Relaxed structures from a DFT study of Co substituting for Al at the Σ3 (111)[1-10] symmetric tilt grain boundary in CsCl-type NiAl

They can include metastable forms and reference structures, such as a clean host or a free molecule. Learned potentials proposed many of the starting structures, and made any amorphous part.

A periodic cell (Al63CoNi64, net moment 2.7 μB), relaxed in r2SCAN with the first 20 atoms held:
128
Lattice="8.0999 0 0 4.05 7.0148 0 0 0 27.1272" pbc="T T T"
Al 1.012 0.585 0
Al 5.062 0.585 0
Al 3.037 4.092 0
Al 7.087 4.092 0
Ni 5.062 2.923 1.181
Ni 9.112 2.923 1.181
Ni 7.087 6.43 1.181
Ni 11.137 6.43 1.181
Al 3.037 1.754 1.759
Al 7.087 1.754 1.759
Al 5.062 5.261 1.759
Al 9.112 5.261 1.759
Al 3.037 1.754 25.368
Al 7.087 1.754 25.368
Al 5.062 5.261 25.368
Al 9.112 5.261 25.368
Ni 5.062 2.923 25.946
Ni 9.112 2.923 25.946
Ni 7.087 6.43 25.946
Ni 11.137 6.43 25.946
Ni 1.013 0.585 2.586
Ni 5.062 0.585 2.583
Ni 3.038 4.092 2.584
Ni 7.087 4.092 2.584
Al 5.065 2.925 3.526
Al 9.115 2.926 3.525
Al 7.091 6.431 3.525
Al 11.139 6.431 3.525
Ni 3.041 1.756 4.286
Ni 7.091 1.756 4.286
Ni 5.066 5.263 4.286
Ni 9.116 5.263 4.292
Al 1.016 0.587 5.117
Al 5.066 0.587 5.119
Al 3.041 4.095 5.119
Al 7.092 4.095 5.119
Ni 5.067 2.926 5.975
Ni 9.117 2.925 5.976
Ni 7.091 6.434 5.976
Ni 11.143 6.434 5.975
Al 3.046 1.759 6.78
Al 7.088 1.759 6.78
Al 5.067 5.259 6.779
Al 9.117 5.264 6.784
Ni 1.016 0.587 7.569
Ni 5.066 0.586 7.597
Ni 3.04 4.095 7.597
Ni 7.093 4.095 7.598
Al 5.067 2.926 8.457
Al 9.117 2.91 8.457
Al 7.079 6.441 8.457
Al 11.155 6.441 8.456
Ni 3.036 1.753 9.278
Ni 7.101 1.753 9.277
Ni 5.068 5.274 9.277
Ni 9.117 5.264 9.262
Co 1.02 0.589 10.03
Al 5.069 0.589 10.04
Al 3.045 4.096 10.039
Al 7.094 4.096 10.04
Ni 5.072 2.929 10.98
Ni 9.122 2.927 10.982
Ni 7.096 6.437 10.982
Ni 11.147 6.436 10.98
Al 3.046 1.759 11.793
Al 7.099 1.759 11.792
Al 5.072 5.269 11.792
Al 9.122 5.267 11.794
Ni 1.022 0.591 12.353
Ni 5.073 0.59 12.38
Ni 3.047 4.098 12.38
Ni 7.097 4.098 12.38
Al 5.072 2.928 13.558
Al 9.121 2.929 13.562
Al 7.097 6.435 13.562
Al 11.146 6.436 13.562
Ni 1.024 0.592 14.725
Ni 5.075 0.596 14.74
Ni 3.053 4.097 14.74
Ni 7.097 4.098 14.74
Al 3.047 1.76 15.321
Al 7.101 1.76 15.321
Al 5.074 5.27 15.321
Al 9.124 5.268 15.315
Ni 5.073 2.929 16.144
Ni 9.123 2.93 16.144
Ni 7.099 6.436 16.144
Ni 11.148 6.437 16.143
Al 1.021 0.59 17.076
Al 5.071 0.589 17.084
Al 3.045 4.098 17.084
Al 7.096 4.097 17.084
Ni 9.119 5.265 17.848
Ni 3.045 1.759 17.853
Ni 7.094 1.758 17.853
Ni 5.07 5.265 17.853
Al 5.069 2.927 18.676
Al 9.119 2.927 18.675
Al 7.094 6.434 18.675
Al 11.143 6.434 18.675
Ni 1.017 0.587 19.532
Ni 5.067 0.588 19.537
Ni 3.042 4.095 19.537
Ni 7.091 4.094 19.537
Al 3.042 1.757 20.345
Al 7.093 1.757 20.344
Al 5.067 5.265 20.344
Al 9.117 5.264 20.342
Ni 5.068 2.926 21.149
Ni 9.118 2.927 21.149
Ni 7.093 6.433 21.149
Ni 11.142 6.433 21.149
Al 1.016 0.587 22.011
Al 5.067 0.587 22.012
Al 3.042 4.095 22.012
Al 7.092 4.095 22.012
Ni 3.041 1.756 22.835
Ni 7.091 1.756 22.835
Ni 5.066 5.264 22.835
Ni 9.116 5.264 22.835
Al 5.065 2.925 23.603
Al 9.115 2.924 23.602
Al 7.09 6.432 23.603
Al 11.14 6.432 23.602
Ni 1.013 0.585 24.544
Ni 5.063 0.585 24.544
Ni 3.038 4.092 24.544
Ni 7.088 4.093 24.544

A periodic cell (Al63CoNi64, net moment 2.2 μB), relaxed in r2SCAN with the first 20 atoms held:
128
Lattice="8.0999 0 0 4.05 7.0148 0 0 0 27.1272" pbc="T T T"
Al 1.012 0.585 0
Al 5.062 0.585 0
Al 3.037 4.092 0
Al 7.087 4.092 0
Ni 5.062 2.923 1.181
Ni 9.112 2.923 1.181
Ni 7.087 6.43 1.181
Ni 11.137 6.43 1.181
Al 3.037 1.754 1.759
Al 7.087 1.754 1.759
Al 5.062 5.261 1.759
Al 9.112 5.261 1.759
Al 3.037 1.754 25.368
Al 7.087 1.754 25.368
Al 5.062 5.261 25.368
Al 9.112 5.261 25.368
Ni 5.062 2.923 25.946
Ni 9.112 2.923 25.946
Ni 7.087 6.43 25.946
Ni 11.137 6.43 25.946
Ni 1.013 0.585 2.585
Ni 5.063 0.585 2.586
Ni 3.038 4.092 2.586
Ni 7.088 4.092 2.586
Al 5.065 2.925 3.527
Al 9.115 2.924 3.526
Al 7.089 6.433 3.526
Al 11.14 6.432 3.526
Ni 3.041 1.756 4.297
Ni 7.091 1.756 4.296
Ni 5.066 5.264 4.296
Ni 9.116 5.264 4.29
Al 1.016 0.587 5.121
Al 5.066 0.587 5.12
Al 3.041 4.095 5.12
Al 7.091 4.095 5.12
Ni 5.067 2.926 5.984
Ni 9.118 2.923 5.979
Ni 7.09 6.435 5.979
Ni 11.144 6.434 5.978
Al 3.042 1.757 6.796
Al 7.093 1.756 6.792
Al 5.067 5.265 6.792
Al 9.117 5.264 6.784
Ni 1.016 0.587 7.603
Ni 5.067 0.586 7.594
Ni 3.04 4.095 7.594
Ni 7.092 4.095 7.594
Al 5.067 2.926 8.453
Al 9.119 2.926 8.456
Al 7.093 6.435 8.456
Al 11.143 6.434 8.454
Ni 3.04 1.756 9.308
Ni 7.098 1.755 9.295
Ni 5.069 5.27 9.296
Ni 9.118 5.265 9.273
Al 5.07 0.586 10.049
Al 3.042 4.098 10.049
Al 7.098 4.099 10.048
Al 1.019 0.589 10.053
Ni 5.074 2.93 10.936
Ni 9.124 2.914 10.985
Ni 7.085 6.446 10.985
Ni 11.156 6.441 10.984
Al 9.115 5.264 11.797
Al 3.092 1.786 11.895
Al 7.07 1.775 11.859
Al 5.071 5.234 11.863
Ni 1.029 0.594 12.381
Ni 5.084 0.566 12.387
Ni 3.029 4.121 12.387
Ni 7.102 4.099 12.389
Co 5.058 2.921 13.563
Al 9.118 2.932 13.563
Al 7.098 6.432 13.563
Al 11.148 6.437 13.563
Ni 1.028 0.594 14.746
Ni 5.083 0.565 14.74
Ni 3.027 4.121 14.74
Ni 7.101 4.099 14.738
Al 3.091 1.786 15.231
Al 7.069 1.775 15.267
Al 5.07 5.233 15.263
Al 9.114 5.264 15.331
Ni 9.124 2.914 16.142
Ni 7.084 6.446 16.142
Ni 11.156 6.441 16.143
Ni 5.073 2.929 16.191
Al 1.019 0.589 17.074
Al 5.069 0.586 17.078
Al 3.042 4.098 17.078
Al 7.098 4.098 17.079
Ni 3.04 1.756 17.818
Ni 7.098 1.755 17.832
Ni 5.068 5.27 17.83
Ni 9.118 5.265 17.854
Al 5.066 2.926 18.674
Al 9.119 2.925 18.671
Al 7.092 6.435 18.671
Al 11.143 6.434 18.673
Ni 1.016 0.587 19.524
Ni 5.066 0.586 19.533
Ni 3.04 4.095 19.533
Ni 7.091 4.095 19.532
Al 3.041 1.756 20.331
Al 7.092 1.756 20.335
Al 5.067 5.264 20.335
Al 9.116 5.264 20.343
Ni 5.066 2.926 21.142
Ni 9.117 2.923 21.148
Ni 7.09 6.435 21.148
Ni 11.143 6.434 21.149
Al 1.016 0.587 22.006
Al 5.066 0.587 22.007
Al 3.041 4.094 22.007
Al 7.091 4.095 22.007
Ni 3.041 1.756 22.83
Ni 7.091 1.756 22.831
Ni 5.066 5.264 22.831
Ni 9.116 5.263 22.837
Al 5.065 2.925 23.6
Al 9.115 2.924 23.601
Al 7.089 6.433 23.601
Al 11.14 6.432 23.601
Ni 1.013 0.585 24.543
Ni 5.062 0.585 24.541
Ni 3.038 4.092 24.541
Ni 7.088 4.092 24.541

A periodic cell (Al63CoNi64, net moment 2.4 μB), relaxed in r2SCAN with the first 20 atoms held:
128
Lattice="8.0999 0 0 4.05 7.0148 0 0 0 27.1272" pbc="T T T"
Al 1.012 0.585 0
Al 5.062 0.585 0
Al 3.037 4.092 0
Al 7.087 4.092 0
Ni 5.062 2.923 1.181
Ni 9.112 2.923 1.181
Ni 7.087 6.43 1.181
Ni 11.137 6.43 1.181
Al 3.037 1.754 1.759
Al 7.087 1.754 1.759
Al 5.062 5.261 1.759
Al 9.112 5.261 1.759
Al 3.037 1.754 25.368
Al 7.087 1.754 25.368
Al 5.062 5.261 25.368
Al 9.112 5.261 25.368
Ni 5.062 2.923 25.946
Ni 9.112 2.923 25.946
Ni 7.087 6.43 25.946
Ni 11.137 6.43 25.946
Ni 1.012 0.585 2.585
Ni 5.063 0.585 2.585
Ni 3.038 4.093 2.586
Ni 7.088 4.092 2.586
Al 5.064 2.924 3.525
Al 9.116 2.924 3.525
Al 7.09 6.434 3.525
Al 11.14 6.432 3.526
Ni 3.041 1.756 4.3
Ni 7.091 1.756 4.288
Ni 5.066 5.263 4.288
Ni 9.116 5.264 4.288
Al 1.016 0.587 5.12
Al 5.067 0.587 5.121
Al 3.042 4.095 5.121
Al 7.092 4.095 5.117
Ni 5.065 2.925 5.976
Ni 9.119 2.925 5.976
Ni 7.092 6.436 5.976
Ni 11.142 6.433 5.976
Al 3.042 1.757 6.801
Al 7.092 1.756 6.782
Al 5.066 5.264 6.782
Al 9.118 5.264 6.782
Ni 1.016 0.587 7.599
Ni 5.067 0.587 7.599
Ni 3.042 4.095 7.599
Ni 7.092 4.095 7.586
Al 5.069 2.927 8.45
Al 9.117 2.927 8.449
Al 7.093 6.432 8.449
Al 11.143 6.434 8.452
Ni 3.044 1.758 9.308
Ni 7.094 1.756 9.273
Ni 5.067 5.266 9.273
Ni 9.121 5.266 9.273
Al 1.026 0.593 10.046
Al 5.064 0.593 10.046
Al 3.045 4.089 10.046
Al 7.095 4.096 10.042
Ni 5.081 2.934 10.978
Ni 9.113 2.933 10.977
Ni 7.097 6.426 10.977
Ni 11.147 6.436 10.979
Co 3.047 1.76 11.798
Al 7.097 1.754 11.81
Al 5.068 5.27 11.81
Al 9.127 5.27 11.809
Ni 1.042 0.602 12.376
Ni 5.054 0.602 12.377
Ni 3.048 4.077 12.377
Ni 7.098 4.098 12.38
Al 11.147 6.436 13.548
Al 5.063 2.924 13.554
Al 9.131 2.924 13.553
Al 7.097 6.447 13.553
Ni 1.022 0.591 14.737
Ni 5.076 0.591 14.738
Ni 3.049 4.102 14.738
Ni 7.099 4.099 14.738
Al 3.049 1.761 15.304
Al 7.098 1.763 15.317
Al 5.075 5.266 15.317
Al 9.121 5.266 15.317
Ni 5.069 2.927 16.137
Ni 9.128 2.927 16.136
Ni 7.098 6.442 16.136
Ni 11.148 6.437 16.147
Al 1.021 0.59 17.081
Al 5.07 0.59 17.081
Al 3.046 4.097 17.081
Al 7.096 4.097 17.078
Ni 3.045 1.758 17.846
Ni 7.095 1.758 17.849
Ni 5.069 5.266 17.849
Ni 9.12 5.266 17.849
Al 5.068 2.926 18.671
Al 9.119 2.926 18.671
Al 7.094 6.435 18.671
Al 11.144 6.434 18.674
Ni 1.017 0.587 19.536
Ni 5.066 0.588 19.536
Ni 3.041 4.094 19.536
Ni 7.091 4.095 19.529
Al 3.042 1.757 20.341
Al 7.092 1.757 20.341
Al 5.067 5.264 20.341
Al 9.117 5.264 20.341
Ni 5.067 2.926 21.148
Ni 9.118 2.926 21.147
Ni 7.093 6.434 21.147
Ni 11.142 6.433 21.149
Al 1.016 0.587 22.011
Al 5.066 0.587 22.01
Al 3.041 4.095 22.01
Al 7.091 4.095 22.008
Ni 3.041 1.756 22.835
Ni 7.091 1.756 22.834
Ni 5.066 5.263 22.834
Ni 9.116 5.264 22.834
Al 5.066 2.925 23.602
Al 9.115 2.925 23.602
Al 7.09 6.431 23.602
Al 11.14 6.432 23.602
Ni 1.013 0.585 24.543
Ni 5.062 0.585 24.543
Ni 3.038 4.092 24.543
Ni 7.088 4.093 24.542

A periodic cell (Al63CoNi64, net moment 2.1 μB), relaxed in r2SCAN with the first 20 atoms held:
128
Lattice="8.0999 0 0 4.05 7.0148 0 0 0 27.1272" pbc="T T T"
Al 1.012 0.585 0
Al 5.062 0.585 0
Al 3.037 4.092 0
Al 7.087 4.092 0
Ni 5.062 2.923 1.181
Ni 9.112 2.923 1.181
Ni 7.087 6.43 1.181
Ni 11.137 6.43 1.181
Al 3.037 1.754 1.759
Al 7.087 1.754 1.759
Al 5.062 5.261 1.759
Al 9.112 5.261 1.759
Al 3.037 1.754 25.368
Al 7.087 1.754 25.368
Al 5.062 5.261 25.368
Al 9.112 5.261 25.368
Ni 5.062 2.923 25.946
Ni 9.112 2.923 25.946
Ni 7.087 6.43 25.946
Ni 11.137 6.43 25.946
Ni 1.013 0.585 2.585
Ni 5.062 0.586 2.585
Ni 3.038 4.092 2.585
Ni 7.088 4.093 2.591
Al 5.064 2.924 3.529
Al 9.116 2.924 3.529
Al 7.09 6.434 3.529
Al 11.14 6.432 3.523
Ni 3.041 1.756 4.305
Ni 7.091 1.756 4.29
Ni 5.065 5.264 4.29
Ni 9.116 5.264 4.29
Al 1.018 0.588 5.121
Al 5.064 0.588 5.121
Al 3.041 4.092 5.121
Al 7.091 4.094 5.126
Ni 5.057 2.92 5.988
Ni 9.126 2.92 5.988
Ni 7.091 6.443 5.988
Ni 11.141 6.433 5.964
Al 3.042 1.756 6.832
Al 7.091 1.76 6.78
Al 5.069 5.262 6.78
Al 9.114 5.262 6.78
Ni 1.013 0.585 7.595
Ni 5.069 0.585 7.595
Ni 3.041 4.098 7.595
Ni 7.091 4.094 7.605
Al 11.142 6.433 8.438
Al 5.056 2.919 8.465
Al 9.129 2.919 8.466
Al 7.093 6.447 8.466
Ni 7.094 1.753 9.259
Ni 5.064 5.267 9.259
Ni 9.123 5.267 9.259
Ni 3.044 1.758 9.431
Al 1.022 0.59 10.044
Al 5.067 0.59 10.044
Al 3.044 4.093 10.044
Al 7.094 4.096 10.047
Ni 5.052 2.917 10.983
Ni 9.141 2.917 10.984
Ni 11.146 6.436 10.955
Ni 7.096 6.458 10.984
Al 7.097 1.764 11.779
Al 5.076 5.265 11.779
Al 9.118 5.264 11.779
Ni 0.99 0.572 12.357
Ni 5.106 0.572 12.357
Ni 3.048 4.136 12.357
Ni 7.097 4.098 12.375
Co 3.046 1.759 12.534
Al 11.146 6.436 13.531
Al 5.101 2.945 13.556
Al 9.092 2.945 13.556
Al 7.096 6.402 13.556
Ni 1.027 0.593 14.715
Ni 5.069 0.593 14.715
Ni 3.048 4.094 14.715
Ni 7.098 4.098 14.749
Al 3.048 1.76 15.248
Al 7.097 1.758 15.32
Al 5.071 5.268 15.32
Al 9.124 5.268 15.32
Ni 5.071 2.928 16.142
Ni 9.124 2.928 16.141
Ni 7.097 6.438 16.141
Ni 11.148 6.436 16.113
Al 1.016 0.587 17.064
Al 5.074 0.587 17.064
Al 3.045 4.101 17.064
Al 7.095 4.096 17.086
Ni 3.044 1.758 17.804
Ni 7.094 1.758 17.853
Ni 5.069 5.264 17.853
Ni 9.118 5.264 17.854
Al 5.064 2.924 18.668
Al 9.122 2.924 18.667
Al 7.093 6.439 18.667
Al 11.143 6.434 18.663
Ni 1.013 0.585 19.524
Ni 5.069 0.585 19.525
Ni 3.041 4.098 19.525
Ni 7.091 4.094 19.534
Al 3.042 1.756 20.326
Al 7.092 1.756 20.341
Al 5.066 5.264 20.341
Al 9.117 5.264 20.34
Ni 5.065 2.925 21.142
Ni 9.119 2.925 21.142
Ni 7.092 6.435 21.142
Ni 11.142 6.433 21.148
Al 1.017 0.588 22.005
Al 5.065 0.588 22.005
Al 3.041 4.093 22.005
Al 7.091 4.094 22.008
Ni 3.041 1.756 22.83
Ni 7.091 1.755 22.833
Ni 5.065 5.264 22.833
Ni 9.117 5.264 22.832
Al 5.064 2.924 23.599
Al 9.115 2.924 23.599
Al 7.09 6.432 23.599
Al 11.14 6.432 23.601
Ni 1.013 0.585 24.542
Ni 5.062 0.585 24.542
Ni 3.038 4.092 24.542
Ni 7.088 4.092 24.541

A slab (Al63CoNi64, net moment 2.3 μB), relaxed in r2SCAN with the first 20 atoms held:
128
Lattice="8.0999 0 0 4.05 7.0148 0 0 0 38.69" pbc="T T F"
Al 3.035 1.76 18.097
Al 7.085 1.76 18.097
Al 5.06 5.267 18.097
Al 9.11 5.267 18.097
Ni 5.06 2.929 18.69
Ni 9.11 2.929 18.69
Ni 7.085 6.436 18.69
Ni 11.135 6.436 18.69
Al 1.01 0.59 19.867
Al 5.06 0.59 19.867
Al 3.035 4.098 19.867
Al 7.085 4.098 19.867
Ni 5.06 2.929 21.057
Ni 9.11 2.929 21.057
Ni 7.085 6.436 21.057
Ni 11.135 6.436 21.057
Al 3.035 1.76 21.625
Al 7.085 1.76 21.625
Al 5.06 5.267 21.625
Al 9.11 5.267 21.625
Al 5.051 2.919 6.567
Al 9.12 2.919 6.567
Al 7.085 6.443 6.567
Al 11.135 6.432 6.556
Ni 1.025 0.594 7.377
Ni 5.045 0.594 7.377
Ni 3.035 4.077 7.379
Ni 7.085 4.092 7.377
Co 3.035 1.757 8.003
Al 5.053 5.267 8.05
Al 9.117 5.267 8.05
Al 7.085 1.748 8.051
Ni 5.071 2.931 8.98
Ni 9.1 2.931 8.98
Ni 7.085 6.42 8.979
Ni 11.135 6.433 8.979
Al 1.016 0.592 9.778
Al 5.055 0.592 9.778
Al 3.035 4.09 9.779
Al 7.085 4.096 9.788
Ni 3.035 1.757 10.528
Ni 7.085 1.76 10.601
Ni 5.062 5.265 10.6
Ni 9.108 5.265 10.6
Al 5.058 2.926 11.433
Al 9.112 2.926 11.434
Al 7.085 6.436 11.433
Al 11.135 6.434 11.426
Ni 1.008 0.588 12.261
Ni 5.062 0.588 12.261
Ni 3.035 4.1 12.263
Ni 7.085 4.097 12.275
Al 3.035 1.758 13.06
Al 7.085 1.758 13.088
Al 5.06 5.265 13.088
Al 9.11 5.265 13.088
Ni 5.058 2.925 13.889
Ni 9.113 2.925 13.889
Ni 7.085 6.438 13.889
Ni 11.135 6.435 13.89
Al 1.011 0.589 14.746
Al 5.059 0.59 14.746
Al 3.035 4.095 14.747
Al 7.085 4.097 14.751
Ni 3.035 1.758 15.563
Ni 7.085 1.757 15.571
Ni 5.06 5.266 15.572
Ni 9.11 5.266 15.572
Al 5.059 2.927 16.342
Al 9.111 2.927 16.342
Al 7.085 6.436 16.342
Al 11.135 6.435 16.342
Ni 1.01 0.59 17.281
Ni 5.061 0.59 17.281
Ni 3.035 4.098 17.281
Ni 7.085 4.098 17.282
Ni 1.01 0.59 22.46
Ni 5.06 0.59 22.46
Ni 3.035 4.097 22.461
Ni 7.085 4.097 22.46
Al 5.06 2.926 23.397
Al 9.11 2.926 23.397
Al 7.085 6.434 23.397
Al 11.135 6.434 23.397
Ni 3.035 1.757 24.157
Ni 7.085 1.756 24.156
Ni 5.06 5.264 24.156
Ni 9.11 5.264 24.156
Al 1.01 0.587 24.991
Al 5.06 0.587 24.991
Al 3.035 4.095 24.991
Al 7.085 4.094 24.991
Ni 5.06 2.926 25.845
Ni 9.11 2.926 25.845
Ni 7.085 6.433 25.845
Ni 11.135 6.433 25.845
Al 3.035 1.755 26.653
Al 7.085 1.755 26.653
Al 5.06 5.263 26.653
Al 9.11 5.263 26.653
Ni 1.01 0.586 27.467
Ni 5.06 0.586 27.467
Ni 3.035 4.093 27.467
Ni 7.085 4.093 27.467
Al 5.06 2.925 28.331
Al 9.11 2.925 28.331
Al 7.085 6.432 28.331
Al 11.135 6.432 28.331
Ni 3.035 1.755 29.136
Ni 7.085 1.755 29.136
Ni 5.06 5.262 29.136
Ni 9.11 5.262 29.136
Al 1.01 0.586 29.916
Al 5.06 0.586 29.916
Al 3.035 4.094 29.916
Al 7.085 4.094 29.916
Ni 5.06 2.924 30.858
Ni 9.11 2.924 30.858
Ni 7.085 6.431 30.857
Ni 11.135 6.431 30.857
Al 3.035 1.754 31.673
Al 7.085 1.754 31.673
Al 5.06 5.262 31.673
Al 9.11 5.262 31.673
Ni 1.01 0.585 32.183
Ni 5.06 0.585 32.183
Ni 3.035 4.093 32.183
Ni 7.085 4.093 32.183

A slab (Al63CoNi64, net moment 2.9 μB), relaxed in r2SCAN with the first 20 atoms held:
128
Lattice="8.0999 0 0 4.05 7.0148 0 0 0 38.69" pbc="T T F"
Al 3.035 1.76 18.097
Al 7.085 1.76 18.097
Al 5.06 5.267 18.097
Al 9.11 5.267 18.097
Ni 5.06 2.929 18.69
Ni 9.11 2.929 18.69
Ni 7.085 6.436 18.69
Ni 11.135 6.436 18.69
Al 1.01 0.59 19.867
Al 5.06 0.59 19.867
Al 3.035 4.098 19.867
Al 7.085 4.098 19.867
Ni 5.06 2.929 21.057
Ni 9.11 2.929 21.057
Ni 7.085 6.436 21.057
Ni 11.135 6.436 21.057
Al 3.035 1.76 21.625
Al 7.085 1.76 21.625
Al 5.06 5.267 21.625
Al 9.11 5.267 21.625
Al 5.06 2.914 6.536
Al 9.11 2.919 6.541
Al 7.091 6.43 6.536
Al 11.13 6.43 6.536
Ni 1.01 0.58 7.374
Ni 5.06 0.58 7.402
Ni 3.035 4.086 7.375
Ni 7.085 4.086 7.375
Al 3.036 1.75 8.055
Al 7.085 1.75 8.055
Al 5.06 5.258 8.064
Al 9.11 5.259 8.055
Ni 5.06 2.921 8.959
Ni 9.11 2.921 8.971
Ni 7.084 6.427 8.958
Ni 11.137 6.427 8.958
Al 1.01 0.584 9.788
Co 5.06 0.584 9.792
Al 3.036 4.092 9.789
Al 7.084 4.092 9.789
Ni 3.044 1.751 10.586
Ni 7.076 1.751 10.586
Ni 5.06 5.264 10.607
Ni 9.11 5.271 10.586
Al 5.06 2.912 11.422
Al 9.11 2.925 11.422
Al 7.097 6.438 11.421
Al 11.123 6.438 11.421
Ni 1.01 0.586 12.265
Ni 5.06 0.589 12.269
Ni 3.038 4.097 12.266
Ni 7.083 4.097 12.266
Al 3.032 1.758 13.087
Al 7.088 1.758 13.087
Al 5.06 5.264 13.085
Al 9.11 5.26 13.086
Ni 5.06 2.924 13.888
Ni 9.11 2.925 13.885
Ni 7.086 6.432 13.888
Ni 11.134 6.432 13.888
Al 1.01 0.588 14.749
Al 5.06 0.587 14.741
Al 3.035 4.095 14.749
Al 7.085 4.095 14.749
Ni 3.036 1.756 15.573
Ni 7.084 1.756 15.573
Ni 5.06 5.264 15.569
Ni 9.11 5.265 15.572
Al 5.06 2.927 16.342
Al 9.11 2.926 16.339
Al 7.084 6.433 16.341
Al 11.136 6.433 16.341
Ni 1.01 0.59 17.282
Ni 5.06 0.59 17.279
Ni 3.035 4.098 17.282
Ni 7.085 4.098 17.282
Ni 1.01 0.59 22.46
Ni 5.06 0.59 22.461
Ni 3.035 4.097 22.46
Ni 7.085 4.097 22.46
Al 5.06 2.926 23.397
Al 9.11 2.927 23.397
Al 7.085 6.434 23.397
Al 11.135 6.434 23.397
Ni 3.035 1.757 24.157
Ni 7.085 1.757 24.157
Ni 5.06 5.264 24.156
Ni 9.11 5.264 24.157
Al 1.01 0.587 24.991
Al 5.06 0.587 24.991
Al 3.035 4.095 24.991
Al 7.085 4.095 24.991
Ni 5.06 2.926 25.845
Ni 9.11 2.926 25.845
Ni 7.085 6.433 25.845
Ni 11.135 6.433 25.845
Al 3.035 1.756 26.653
Al 7.085 1.756 26.653
Al 5.06 5.263 26.653
Al 9.11 5.263 26.653
Ni 1.01 0.586 27.468
Ni 5.06 0.586 27.468
Ni 3.035 4.093 27.468
Ni 7.085 4.093 27.468
Al 5.06 2.925 28.331
Al 9.11 2.925 28.331
Al 7.085 6.432 28.331
Al 11.135 6.432 28.331
Ni 3.035 1.755 29.137
Ni 7.085 1.755 29.137
Ni 5.06 5.262 29.137
Ni 9.11 5.262 29.137
Al 1.01 0.586 29.917
Al 5.06 0.586 29.916
Al 3.035 4.094 29.917
Al 7.085 4.094 29.917
Ni 5.06 2.924 30.858
Ni 9.11 2.924 30.858
Ni 7.085 6.431 30.858
Ni 11.135 6.431 30.858
Al 3.035 1.755 31.673
Al 7.085 1.755 31.674
Al 5.06 5.262 31.674
Al 9.11 5.262 31.673
Ni 1.01 0.586 32.184
Ni 5.06 0.586 32.184
Ni 3.035 4.093 32.184
Ni 7.085 4.093 32.184

A slab (Al63CoNi64, net moment 2.7 μB), relaxed in r2SCAN with the first 20 atoms held:
128
Lattice="8.0999 0 0 4.05 7.0148 0 0 0 38.69" pbc="T T F"
Al 3.035 1.76 18.097
Al 7.085 1.76 18.097
Al 5.06 5.267 18.097
Al 9.11 5.267 18.097
Ni 5.06 2.929 18.69
Ni 9.11 2.929 18.69
Ni 7.085 6.436 18.69
Ni 11.135 6.436 18.69
Al 1.01 0.59 19.867
Al 5.06 0.59 19.867
Al 3.035 4.098 19.867
Al 7.085 4.098 19.867
Ni 5.06 2.929 21.057
Ni 9.11 2.929 21.057
Ni 7.085 6.436 21.057
Ni 11.135 6.436 21.057
Al 3.035 1.76 21.625
Al 7.085 1.76 21.625
Al 5.06 5.267 21.625
Al 9.11 5.267 21.625
Al 5.057 2.922 6.524
Al 9.107 2.922 6.524
Al 7.082 6.43 6.524
Al 11.132 6.43 6.524
Ni 1.007 0.581 7.367
Ni 5.057 0.581 7.367
Ni 3.032 4.088 7.367
Ni 7.082 4.088 7.367
Al 3.032 1.751 8.041
Al 7.082 1.751 8.041
Al 5.057 5.258 8.041
Al 9.107 5.258 8.04
Ni 5.057 2.919 8.956
Ni 9.107 2.919 8.956
Ni 7.082 6.427 8.956
Ni 11.132 6.427 8.956
Al 1.008 0.583 9.781
Al 5.058 0.583 9.782
Al 3.032 4.09 9.781
Al 7.083 4.09 9.782
Ni 3.033 1.753 10.591
Ni 7.083 1.753 10.591
Ni 5.058 5.26 10.591
Ni 9.107 5.261 10.591
Al 5.058 2.922 11.422
Al 9.108 2.922 11.422
Al 7.083 6.429 11.422
Al 11.133 6.429 11.422
Ni 1.008 0.587 12.27
Ni 5.058 0.587 12.27
Ni 3.033 4.094 12.27
Ni 7.083 4.094 12.27
Al 3.033 1.755 13.083
Al 7.083 1.755 13.083
Al 5.058 5.263 13.083
Al 9.108 5.263 13.083
Ni 5.058 2.924 13.886
Ni 9.108 2.923 13.886
Ni 7.083 6.431 13.886
Ni 11.133 6.431 13.886
Al 3.034 4.094 14.75
Al 7.084 4.094 14.75
Al 1.009 0.587 14.75
Al 5.059 0.587 14.75
Ni 3.034 1.756 15.568
Ni 7.084 1.756 15.568
Ni 5.059 5.264 15.568
Ni 9.109 5.264 15.569
Al 5.059 2.926 16.342
Al 9.109 2.926 16.342
Al 7.084 6.434 16.342
Al 11.134 6.434 16.342
Ni 1.01 0.59 17.282
Ni 5.06 0.59 17.282
Ni 3.035 4.097 17.282
Ni 7.085 4.097 17.282
Ni 1.01 0.589 22.463
Ni 5.06 0.59 22.461
Ni 3.035 4.097 22.461
Ni 7.085 4.097 22.461
Al 5.06 2.926 23.397
Al 9.11 2.926 23.399
Al 7.085 6.433 23.399
Al 11.135 6.433 23.399
Ni 3.036 1.756 24.153
Ni 7.085 1.756 24.153
Ni 5.06 5.264 24.152
Ni 9.11 5.264 24.155
Al 1.01 0.587 24.997
Al 5.061 0.586 24.99
Al 3.034 4.095 24.99
Al 7.087 4.095 24.99
Ni 5.061 2.925 25.839
Ni 9.111 2.925 25.849
Ni 7.085 6.433 25.85
Ni 11.136 6.433 25.85
Al 3.039 1.758 26.645
Al 7.083 1.758 26.645
Al 5.061 5.26 26.645
Al 9.111 5.263 26.652
Ni 1.011 0.586 27.467
Ni 5.061 0.584 27.468
Ni 3.035 4.095 27.467
Ni 7.087 4.095 27.467
Al 5.061 2.925 28.333
Al 9.111 2.91 28.338
Al 7.072 6.441 28.339
Al 11.149 6.441 28.339
Ni 3.038 1.756 29.124
Ni 7.084 1.756 29.124
Ni 5.061 5.259 29.124
Ni 9.111 5.263 29.12
Co 1.011 0.586 29.927
Al 5.061 0.584 29.91
Al 3.034 4.094 29.91
Al 7.087 4.094 29.91
Ni 9.111 2.921 30.848
Ni 11.138 6.433 30.85
Ni 5.061 2.924 30.857
Ni 7.083 6.433 30.85
Al 3.037 1.756 31.644
Al 7.084 1.756 31.644
Al 5.061 5.26 31.644
Al 9.111 5.262 31.654
Ni 1.011 0.586 32.167
Ni 5.061 0.591 32.175
Ni 3.04 4.091 32.175
Ni 7.081 4.091 32.175
